Relaxed structures: GeSe on HfNBr

In the stack, the two sheets are strained by up to about 3% to share a cell.

The stack (Br16Ge10Hf16N16Se10), relaxed in r2SCAN+rVV10:
68
Lattice="6.0935 0 0 0.0854 14.5024 0 0 0 26.5006" pbc="T T F"
Br 5.081 1.811 6.975
Br 2.045 3.623 6.975
Br 5.103 5.436 6.975
Br 2.067 7.249 6.975
Br 5.124 9.062 6.975
Br 2.088 10.875 6.975
Br 5.145 12.687 6.975
Br 2.109 14.5 6.975
Hf 0 -0.001 8.957
Hf 3.057 1.812 8.957
Hf 6.114 3.624 8.956
Hf 3.079 5.438 8.956
Hf 0.043 7.251 8.956
Hf 3.1 9.064 8.956
Hf 0.064 10.877 8.957
Hf 3.122 12.689 8.958
N 1.006 1.808 9.398
N 4.063 3.621 9.398
N 1.029 5.433 9.397
N 4.086 7.248 9.397
N 1.049 9.061 9.398
N 4.107 10.873 9.399
N 1.072 12.686 9.399
N 4.128 14.499 9.398
N 0.02 0.002 11.124
N 3.076 1.815 11.125
N 0.039 3.627 11.122
N 3.1 5.442 11.123
N 0.064 7.253 11.123
N 3.12 9.068 11.123
N 0.085 10.882 11.125
N 3.143 12.692 11.126
Hf 4.063 0 11.566
Hf 1.025 1.812 11.565
Hf 4.082 3.623 11.564
Hf 1.048 5.436 11.56
Hf 4.106 7.252 11.561
Hf 1.069 9.064 11.565
Hf 4.127 10.875 11.567
Hf 1.092 12.689 11.566
Br 2.037 -0.001 13.546
Br 2.05 3.632 13.546
Br 5.112 5.433 13.54
Br 2.083 7.255 13.545
Br 5.147 9.064 13.543
Br 5.091 1.809 13.554
Br 2.107 10.876 13.556
Br 5.163 12.696 13.554
Ge 0.558 0.006 16.92
Ge 3.011 2.902 16.936
Ge 5.467 5.819 16.946
Ge 1.82 8.705 16.923
Ge 4.272 11.603 16.926
Se 3.122 0.334 17.047
Se 5.573 3.247 17.037
Se 1.936 6.134 17.046
Se 0.742 11.941 17.037
Se 4.376 9.035 17.057
Se 0.066 0.342 19.373
Se 2.518 3.24 19.387
Se 4.972 6.142 19.399
Se 1.33 9.041 19.374
Se 3.787 11.939 19.378
Ge 3.605 0.003 19.5
Ge 6.054 2.907 19.493
Ge 2.419 5.804 19.501
Ge 4.867 8.706 19.507
Ge 1.231 11.604 19.495
